Relaxed crystal structures

HoOF (F-43m), relaxed in r2SCAN:
{"group": "F-43m", "cell": {"a": 5.345}, "sites": [["Ho", "4a", 0, 0, 0], ["O", "4c", 0.25, 0.25, 0.25], ["F", "4d", 0.75, 0.75, 0.75]]}

HoOF (P-43m), relaxed in r2SCAN:
{"group": "P-43m", "cell": {"a": 5.379}, "sites": [["Ho", "4e", 0.2312, 0.2312, 0.2312], ["O", "1a", 0, 0, 0], ["O", "3d", 0.5, 0, 0], ["F", "1b", 0.5, 0.5, 0.5], ["F", "3c", 0, 0.5, 0.5]]}
